Relaxed structures from a DFT study of LiNbO3 (R3c); LiNbO3-type structure, in tension along [10-11]

They can include metastable forms, forms that only their symmetry keeps from distorting, and reference structures, such as a clean host or a free molecule. Many lattices were held, and may come from another functional.

The crystal (LiNbO3), relaxed in r2SCAN with its tensile strain held at 1% and its other strains free:
{"group": "Cc", "cell": {"a": 8.899, "b": 5.129, "c": 5.551, "beta": 123.04}, "sites": [["Li", "4a", 0.0323, 0.2504, 0.8477], ["Nb", "4a", 0.2484, 0.2509, 0.4996], ["O", "4a", 0.1639, 0.0562, 0.6881], ["O", "4a", 0.2911, 0.4293, 0.1897], ["O", "4a", 0.4852, 0.1226, 0.688]]}

The crystal (LiNbO3), relaxed in r2SCAN with its tensile strain held at 2.5% and its other strains free:
{"group": "Cc", "cell": {"a": 8.912, "b": 5.125, "c": 5.634, "beta": 123.66}, "sites": [["Li", "4a", 0.0315, 0.2519, 0.8486], ["Nb", "4a", 0.2463, 0.2523, 0.4997], ["O", "4a", 0.1653, 0.057, 0.6875], ["O", "4a", 0.2918, 0.4306, 0.1907], ["O", "4a", 0.4861, 0.1232, 0.6865]]}

The crystal (LiNbO3), relaxed in r2SCAN with its tensile strain held at 5% and its other strains free:
{"group": "Cc", "cell": {"a": 8.951, "b": 5.11, "c": 5.771, "beta": 124.61}, "sites": [["Li", "4a", 0.0314, 0.253, 0.852], ["Nb", "4a", 0.2436, 0.2535, 0.5003], ["O", "4a", 0.1665, 0.057, 0.6847], ["O", "4a", 0.2925, 0.432, 0.1908], ["O", "4a", 0.487, 0.123, 0.6852]]}

The crystal (LiNbO3), relaxed in r2SCAN with its tensile strain held at 7.5% and its other strains free:
{"group": "Cc", "cell": {"a": 9.032, "b": 5.1, "c": 5.909, "beta": 125.64}, "sites": [["Li", "4a", 0.0296, 0.2569, 0.8602], ["Nb", "4a", 0.242, 0.2534, 0.5], ["O", "4a", 0.1687, 0.0539, 0.6795], ["O", "4a", 0.2928, 0.4349, 0.1904], ["O", "4a", 0.4879, 0.1236, 0.6829]]}

The crystal (LiNbO3), relaxed in r2SCAN with its tensile strain held at 10% and its other strains free:
{"group": "Cc", "cell": {"a": 9.193, "b": 5.09, "c": 6.046, "beta": 126.88}, "sites": [["Li", "4a", 0.025, 0.265, 0.8736], ["Nb", "4a", 0.2414, 0.2523, 0.4978], ["O", "4a", 0.1727, 0.0441, 0.6686], ["O", "4a", 0.2929, 0.4412, 0.1924], ["O", "4a", 0.489, 0.1245, 0.6805]]}

The crystal (LiNbO3), relaxed in r2SCAN with its tensile strain held at 12.5% and its other strains free:
{"group": "Cc", "cell": {"a": 9.381, "b": 5.084, "c": 6.183, "beta": 128.17}, "sites": [["Li", "4a", 0.0178, 0.2734, 0.8807], ["Nb", "4a", 0.2415, 0.251, 0.4962], ["O", "4a", 0.1774, 0.031, 0.6569], ["O", "4a", 0.294, 0.4511, 0.199], ["O", "4a", 0.4903, 0.1253, 0.6802]]}

The crystal (LiNbO3), relaxed in r2SCAN with its tensile strain held at 15% and its other strains free:
{"group": "Cc", "cell": {"a": 9.517, "b": 5.078, "c": 6.321, "beta": 129.23}, "sites": [["Li", "4a", 0.0135, 0.2771, 0.885], ["Nb", "4a", 0.2414, 0.2499, 0.4962], ["O", "4a", 0.1803, 0.0226, 0.649], ["O", "4a", 0.2947, 0.4587, 0.203], ["O", "4a", 0.4911, 0.1261, 0.6797]]}

The crystal (LiNbO3), relaxed in r2SCAN with its tensile strain held at 11.25% and its other strains free:
{"group": "Cc", "cell": {"a": 9.292, "b": 5.086, "c": 6.115, "beta": 127.55}, "sites": [["Li", "4a", 0.0212, 0.2696, 0.8776], ["Nb", "4a", 0.2415, 0.2516, 0.4968], ["O", "4a", 0.1752, 0.0372, 0.6623], ["O", "4a", 0.2934, 0.4463, 0.1958], ["O", "4a", 0.4897, 0.1249, 0.6804]]}

The crystal (LiNbO3), relaxed in r2SCAN with its tensile strain held at 17.5% and its other strains free:
{"group": "Cc", "cell": {"a": 9.641, "b": 5.08, "c": 6.458, "beta": 130.22}, "sites": [["Li", "4a", 0.0095, 0.2791, 0.8882], ["Nb", "4a", 0.2413, 0.2488, 0.4969], ["O", "4a", 0.183, 0.0155, 0.643], ["O", "4a", 0.2954, 0.4659, 0.206], ["O", "4a", 0.4918, 0.128, 0.679]]}

The crystal (LiNbO3), relaxed in r2SCAN with its tensile strain held at 22.5% and its other strains free:
{"group": "Cc", "cell": {"a": 9.766, "b": 5.107, "c": 6.733, "beta": 131.66}, "sites": [["Li", "4a", 0.0113, 0.2774, 0.9008], ["Nb", "4a", 0.2398, 0.2461, 0.4998], ["O", "4a", 0.1859, 0.0177, 0.6446], ["O", "4a", 0.2925, 0.4649, 0.1927], ["O", "4a", 0.4915, 0.1358, 0.6752]]}

The crystal (LiNbO3), relaxed in r2SCAN with its tensile strain held at 20% and its other strains free:
{"group": "Cc", "cell": {"a": 9.716, "b": 5.085, "c": 6.596, "beta": 130.99}, "sites": [["Li", "4a", 0.009, 0.2807, 0.893], ["Nb", "4a", 0.2408, 0.2471, 0.4983], ["O", "4a", 0.1846, 0.0147, 0.6427], ["O", "4a", 0.2948, 0.4669, 0.2011], ["O", "4a", 0.4918, 0.1303, 0.6778]]}

The crystal (LiNbO3), relaxed in r2SCAN with its tensile strain held at 8.75% and its other strains free:
{"group": "Cc", "cell": {"a": 9.112, "b": 5.094, "c": 5.977, "beta": 126.25}, "sites": [["Li", "4a", 0.0275, 0.2612, 0.8677], ["Nb", "4a", 0.2416, 0.253, 0.4988], ["O", "4a", 0.1707, 0.0492, 0.6738], ["O", "4a", 0.2927, 0.4377, 0.1911], ["O", "4a", 0.4885, 0.1241, 0.6815]]}

The crystal (LiNbO3), relaxed in r2SCAN with its tensile strain held at 8.12% and its other strains free:
{"group": "Cc", "cell": {"a": 9.069, "b": 5.097, "c": 5.943, "beta": 125.93}, "sites": [["Li", "4a", 0.029, 0.259, 0.8645], ["Nb", "4a", 0.2417, 0.2532, 0.4993], ["O", "4a", 0.1695, 0.0518, 0.6766], ["O", "4a", 0.2927, 0.4361, 0.1905], ["O", "4a", 0.4882, 0.1238, 0.6821]]}

The crystal (LiNbO3), relaxed in r2SCAN with its tensile strain held at 9.38% and its other strains free:
{"group": "Cc", "cell": {"a": 9.148, "b": 5.091, "c": 6.012, "beta": 126.55}, "sites": [["Li", "4a", 0.0266, 0.2627, 0.8706], ["Nb", "4a", 0.2414, 0.2526, 0.4984], ["O", "4a", 0.1715, 0.047, 0.6715], ["O", "4a", 0.2928, 0.4392, 0.1914], ["O", "4a", 0.4887, 0.1243, 0.6811]]}

The crystal (LiNbO3), relaxed in PBEsol with its tensile strain held at 1% and its other strains free:
{"group": "Cc", "cell": {"a": 8.901, "b": 5.127, "c": 5.535, "beta": 123.15}, "sites": [["Li", "4a", 0.0316, 0.2501, 0.8457], ["Nb", "4a", 0.2478, 0.2508, 0.4973], ["O", "4a", 0.1653, 0.0547, 0.6892], ["O", "4a", 0.2906, 0.4302, 0.1914], ["O", "4a", 0.4858, 0.1244, 0.6893]]}

The crystal (LiNbO3), relaxed in PBEsol with its tensile strain held at 2.5% and its other strains free:
{"group": "Cc", "cell": {"a": 8.913, "b": 5.119, "c": 5.617, "beta": 123.73}, "sites": [["Li", "4a", 0.0314, 0.2508, 0.8474], ["Nb", "4a", 0.2457, 0.2522, 0.4974], ["O", "4a", 0.1662, 0.055, 0.6879], ["O", "4a", 0.2913, 0.4314, 0.1927], ["O", "4a", 0.4864, 0.1243, 0.6876]]}

The crystal (LiNbO3), relaxed in PBEsol with its tensile strain held at 5% and its other strains free:
{"group": "Cc", "cell": {"a": 8.956, "b": 5.102, "c": 5.754, "beta": 124.7}, "sites": [["Li", "4a", 0.031, 0.2531, 0.8522], ["Nb", "4a", 0.2432, 0.2534, 0.4977], ["O", "4a", 0.1677, 0.0543, 0.6844], ["O", "4a", 0.2919, 0.4332, 0.1932], ["O", "4a", 0.4872, 0.1241, 0.6854]]}

The crystal (LiNbO3), relaxed in PBEsol with its tensile strain held at 7.5% and its other strains free:
{"group": "Cc", "cell": {"a": 9.043, "b": 5.091, "c": 5.891, "beta": 125.73}, "sites": [["Li", "4a", 0.0295, 0.2575, 0.8614], ["Nb", "4a", 0.2416, 0.2531, 0.4974], ["O", "4a", 0.1699, 0.0505, 0.6782], ["O", "4a", 0.2919, 0.4367, 0.1932], ["O", "4a", 0.488, 0.1246, 0.6828]]}

The crystal (LiNbO3), relaxed in PBEsol with its tensile strain held at 10% and its other strains free:
{"group": "Cc", "cell": {"a": 9.243, "b": 5.085, "c": 6.028, "beta": 127.12}, "sites": [["Li", "4a", 0.0215, 0.2664, 0.8731], ["Nb", "4a", 0.2417, 0.2525, 0.4947], ["O", "4a", 0.1753, 0.0359, 0.6636], ["O", "4a", 0.293, 0.4465, 0.2001], ["O", "4a", 0.4895, 0.1258, 0.6815]]}

The crystal (LiNbO3), relaxed in PBEsol with its tensile strain held at 8.75% and its other strains free:
{"group": "Cc", "cell": {"a": 9.134, "b": 5.086, "c": 5.96, "beta": 126.4}, "sites": [["Li", "4a", 0.0258, 0.2621, 0.8676], ["Nb", "4a", 0.2415, 0.2527, 0.4961], ["O", "4a", 0.1724, 0.0441, 0.6718], ["O", "4a", 0.2925, 0.4408, 0.1957], ["O", "4a", 0.4888, 0.125, 0.6819]]}

The crystal (LiNbO3), relaxed in PBEsol with its tensile strain held at 12.5% and its other strains free:
{"group": "Cc", "cell": {"a": 9.465, "b": 5.077, "c": 6.165, "beta": 128.59}, "sites": [["Li", "4a", 0.011, 0.2766, 0.8773], ["Nb", "4a", 0.2423, 0.2511, 0.4932], ["O", "4a", 0.1809, 0.0169, 0.6475], ["O", "4a", 0.2955, 0.4622, 0.2133], ["O", "4a", 0.4913, 0.1259, 0.6818]]}

The crystal (LiNbO3), relaxed in PBEsol with its tensile strain held at 15% and its other strains free:
{"group": "Cc", "cell": {"a": 9.671, "b": 5.071, "c": 6.302, "beta": 130.05}, "sites": [["Li", "4a", 0.4996, 0.2178, 0.3742], ["Nb", "4a", 0.2432, 0.2494, 0.494], ["O", "4a", 0.1863, 0.0029, 0.1331], ["O", "4a", 0.2986, 0.4811, 0.2289], ["O", "4a", 0.4933, 0.1265, 0.6828]]}

The crystal (LiNbO3), relaxed in PBEsol with its tensile strain held at 17.5% and its other strains free:
{"group": "Cc", "cell": {"a": 9.735, "b": 5.067, "c": 6.439, "beta": 130.79}, "sites": [["Li", "4a", 0.0115, 0.2832, 0.891], ["Nb", "4a", 0.2547, 0.2499, 0.5075], ["O", "4a", 0.005, 0.372, 0.193], ["O", "4a", 0.1984, 0.0015, 0.1425], ["O", "4a", 0.3093, 0.4807, 0.237]]}

The crystal (LiNbO3), relaxed in PBEsol with its tensile strain held at 20% and its other strains free:
{"group": "Cc", "cell": {"a": 9.838, "b": 5.077, "c": 6.577, "beta": 131.72}, "sites": [["Li", "4a", 0.0077, 0.2849, 0.8926], ["Nb", "4a", 0.2554, 0.2501, 0.5101], ["O", "4a", 0.0056, 0.3693, 0.192], ["O", "4a", 0.2011, 0.0071, 0.137], ["O", "4a", 0.3092, 0.4866, 0.2393]]}

The crystal (LiNbO3), relaxed in PBEsol with its tensile strain held at 18.12% and its other strains free:
{"group": "Cc", "cell": {"a": 9.799, "b": 5.068, "c": 6.473, "beta": 131.21}, "sites": [["Li", "4a", 0.0071, 0.2842, 0.8883], ["Nb", "4a", 0.2555, 0.2499, 0.5084], ["O", "4a", 0.0056, 0.3715, 0.1933], ["O", "4a", 0.2004, 0.0086, 0.1373], ["O", "4a", 0.3104, 0.4876, 0.2436]]}

The crystal (LiNbO3), relaxed in PBEsol with its tensile strain held at 17.81% and its other strains free:
{"group": "Cc", "cell": {"a": 9.79, "b": 5.067, "c": 6.456, "beta": 131.12}, "sites": [["Li", "4a", 0.0071, 0.284, 0.8877], ["Nb", "4a", 0.2555, 0.2499, 0.5082], ["O", "4a", 0.0056, 0.3718, 0.1935], ["O", "4a", 0.2002, 0.0085, 0.1375], ["O", "4a", 0.3106, 0.4876, 0.2441]]}

The crystal (LiNbO3), relaxed in PBEsol with its tensile strain held at 22.5% and its other strains free:
{"group": "Cc", "cell": {"a": 9.92, "b": 5.093, "c": 6.714, "beta": 132.49}, "sites": [["Li", "4a", 0.4951, 0.2169, 0.385], ["Nb", "4a", 0.2439, 0.2497, 0.5006], ["O", "4a", 0.1913, 0.0084, 0.1234], ["O", "4a", 0.2967, 0.4889, 0.2254], ["O", "4a", 0.494, 0.1347, 0.6785]]}

The crystal (LiNbO3), relaxed in PBEsol with its tensile strain held at 18.75% and its other strains free:
{"group": "Cc", "cell": {"a": 9.825, "b": 5.068, "c": 6.508, "beta": 131.46}, "sites": [["Li", "4a", 0.4943, 0.2156, 0.3768], ["Nb", "4a", 0.2442, 0.25, 0.4977], ["O", "4a", 0.1893, 0.0101, 0.1239], ["O", "4a", 0.299, 0.4894, 0.2332], ["O", "4a", 0.4942, 0.1289, 0.6815]]}

The crystal (LiNbO3), relaxed in PBEsol with its tensile strain held at 25% and its other strains free:
{"group": "Cc", "cell": {"a": 9.993, "b": 5.145, "c": 6.851, "beta": 133.25}, "sites": [["Li", "4a", 0.0064, 0.2768, 0.9024], ["Nb", "4a", 0.2557, 0.25, 0.5148], ["O", "4a", 0.0057, 0.3565, 0.1871], ["O", "4a", 0.2057, 0.0085, 0.134], ["O", "4a", 0.3055, 0.4903, 0.2327]]}

The crystal (LiNbO3), relaxed in RPBE with its tensile strain held at 1% and its other strains free:
{"group": "Cc", "cell": {"a": 9.086, "b": 5.256, "c": 5.672, "beta": 123.2}, "sites": [["Li", "4a", 0.0316, 0.2516, 0.8482], ["Nb", "4a", 0.249, 0.2516, 0.5038], ["O", "4a", 0.1686, 0.0559, 0.6875], ["O", "4a", 0.2881, 0.4353, 0.1874], ["O", "4a", 0.4837, 0.1311, 0.6862]]}

The crystal (LiNbO3), relaxed in RPBE with its tensile strain held at 2.5% and its other strains free:
{"group": "Cc", "cell": {"a": 9.089, "b": 5.264, "c": 5.756, "beta": 123.95}, "sites": [["Li", "4a", 0.0306, 0.2541, 0.8501], ["Nb", "4a", 0.2459, 0.2537, 0.5037], ["O", "4a", 0.1702, 0.0574, 0.6873], ["O", "4a", 0.2891, 0.436, 0.1872], ["O", "4a", 0.4853, 0.1324, 0.6848]]}

The crystal (LiNbO3), relaxed in RPBE with its tensile strain held at 5% and its other strains free:
{"group": "Cc", "cell": {"a": 9.149, "b": 5.261, "c": 5.897, "beta": 125.06}, "sites": [["Li", "4a", 0.0289, 0.2583, 0.8575], ["Nb", "4a", 0.243, 0.2547, 0.503], ["O", "4a", 0.1723, 0.0559, 0.683], ["O", "4a", 0.2899, 0.438, 0.1866], ["O", "4a", 0.4869, 0.133, 0.6829]]}

The crystal (LiNbO3), relaxed in RPBE with its tensile strain held at 7.5% and its other strains free:
{"group": "Cc", "cell": {"a": 9.317, "b": 5.257, "c": 6.037, "beta": 126.41}, "sites": [["Li", "4a", 0.023, 0.266, 0.8701], ["Nb", "4a", 0.2422, 0.2538, 0.5004], ["O", "4a", 0.1769, 0.0446, 0.6709], ["O", "4a", 0.2905, 0.4451, 0.1903], ["O", "4a", 0.4885, 0.1341, 0.6813]]}

The crystal (LiNbO3), relaxed in RPBE with its tensile strain held at 6.25% and its other strains free:
{"group": "Cc", "cell": {"a": 9.219, "b": 5.26, "c": 5.967, "beta": 125.69}, "sites": [["Li", "4a", 0.0267, 0.2614, 0.8636], ["Nb", "4a", 0.2424, 0.2544, 0.502], ["O", "4a", 0.1742, 0.0517, 0.678], ["O", "4a", 0.2901, 0.4408, 0.1875], ["O", "4a", 0.4876, 0.1337, 0.6819]]}

The crystal (LiNbO3), relaxed in RPBE with its tensile strain held at 10% and its other strains free:
{"group": "Cc", "cell": {"a": 9.518, "b": 5.252, "c": 6.177, "beta": 127.79}, "sites": [["Li", "4a", 0.0149, 0.2739, 0.8773], ["Nb", "4a", 0.2423, 0.2525, 0.4986], ["O", "4a", 0.1816, 0.0292, 0.6565], ["O", "4a", 0.292, 0.4564, 0.1991], ["O", "4a", 0.4901, 0.1344, 0.6816]]}

The crystal (LiNbO3), relaxed in RPBE with its tensile strain held at 12.5% and its other strains free:
{"group": "Cc", "cell": {"a": 9.695, "b": 5.251, "c": 6.318, "beta": 129.08}, "sites": [["Li", "4a", 0.0073, 0.2784, 0.8792], ["Nb", "4a", 0.2426, 0.2514, 0.4983], ["O", "4a", 0.1856, 0.0145, 0.6433], ["O", "4a", 0.2938, 0.4696, 0.2101], ["O", "4a", 0.4917, 0.1351, 0.6821]]}

The crystal (LiNbO3), relaxed in RPBE with its tensile strain held at 15% and its other strains free:
{"group": "Cc", "cell": {"a": 9.858, "b": 5.258, "c": 6.458, "beta": 130.32}, "sites": [["Li", "4a", 0.4997, 0.2197, 0.3787], ["Nb", "4a", 0.2434, 0.2505, 0.4997], ["O", "4a", 0.1894, 0.0009, 0.6313], ["O", "4a", 0.2953, 0.4832, 0.2211], ["O", "4a", 0.4932, 0.137, 0.6821]]}

The crystal (LiNbO3), relaxed in RPBE with its tensile strain held at 17.5% and its other strains free:
{"group": "Cc", "cell": {"a": 9.956, "b": 5.285, "c": 6.599, "beta": 131.24}, "sites": [["Li", "4a", 0.0083, 0.2769, 0.8935], ["Nb", "4a", 0.2553, 0.2501, 0.5135], ["O", "4a", 0.0054, 0.3577, 0.1919], ["O", "4a", 0.2039, 0.0033, 0.1388], ["O", "4a", 0.3062, 0.4888, 0.2334]]}

The crystal (LiNbO3), relaxed in RPBE with its tensile strain held at 20% and its other strains free:
{"group": "Cc", "cell": {"a": 9.728, "b": 5.587, "c": 6.739, "beta": 130.94}, "sites": [["Li", "4a", 0.0379, 0.2183, 0.9311], ["Nb", "4a", 0.2506, 0.2723, 0.5174], ["O", "4a", 0.0009, 0.314, 0.1746], ["O", "4a", 0.2047, 0.0549, 0.6641], ["O", "4a", 0.2849, 0.4467, 0.1839]]}

The crystal (LiNbO3), relaxed in RPBE with its tensile strain held at 18.75% and its other strains free:
{"group": "Cc", "cell": {"a": 9.904, "b": 5.327, "c": 6.669, "beta": 131.16}, "sites": [["Li", "4a", 0.0173, 0.2677, 0.9057], ["Nb", "4a", 0.2538, 0.2524, 0.5141], ["O", "4a", 0.0039, 0.3498, 0.1876], ["O", "4a", 0.203, 0.0125, 0.6484], ["O", "4a", 0.3009, 0.4751, 0.2152]]}

The crystal (LiNbO3), relaxed in RPBE with its tensile strain held at 18.12% and its other strains free:
{"group": "Cc", "cell": {"a": 9.954, "b": 5.297, "c": 6.634, "beta": 131.3}, "sites": [["Li", "4a", 0.0104, 0.2747, 0.8972], ["Nb", "4a", 0.255, 0.2502, 0.5138], ["O", "4a", 0.005, 0.3555, 0.1907], ["O", "4a", 0.2038, 0.0003, 0.6412], ["O", "4a", 0.3048, 0.4857, 0.2282]]}

The crystal (LiNbO3), relaxed in RPBE with its tensile strain held at 16.44% and its other strains free:
{"group": "Cc", "cell": {"a": 9.925, "b": 5.271, "c": 6.539, "beta": 130.91}, "sites": [["Li", "4a", 0.4969, 0.2212, 0.3795], ["Nb", "4a", 0.2438, 0.2504, 0.5011], ["O", "4a", 0.1913, 0.003, 0.1275], ["O", "4a", 0.2953, 0.4878, 0.2235], ["O", "4a", 0.4937, 0.1396, 0.6814]]}

The crystal (LiNbO3), relaxed in RPBE with its tensile strain held at 8.75% and its other strains free:
{"group": "Cc", "cell": {"a": 9.42, "b": 5.254, "c": 6.107, "beta": 127.12}, "sites": [["Li", "4a", 0.0188, 0.2703, 0.8747], ["Nb", "4a", 0.2422, 0.2531, 0.4992], ["O", "4a", 0.1794, 0.0368, 0.6636], ["O", "4a", 0.2912, 0.4505, 0.1943], ["O", "4a", 0.4894, 0.1344, 0.6812]]}

The crystal (LiNbO3), relaxed in RPBE with its tensile strain held at 8.12% and its other strains free:
{"group": "Cc", "cell": {"a": 9.369, "b": 5.255, "c": 6.072, "beta": 126.77}, "sites": [["Li", "4a", 0.0209, 0.2683, 0.8727], ["Nb", "4a", 0.2422, 0.2535, 0.4998], ["O", "4a", 0.1782, 0.0408, 0.6673], ["O", "4a", 0.2908, 0.4476, 0.192], ["O", "4a", 0.4889, 0.1342, 0.6812]]}
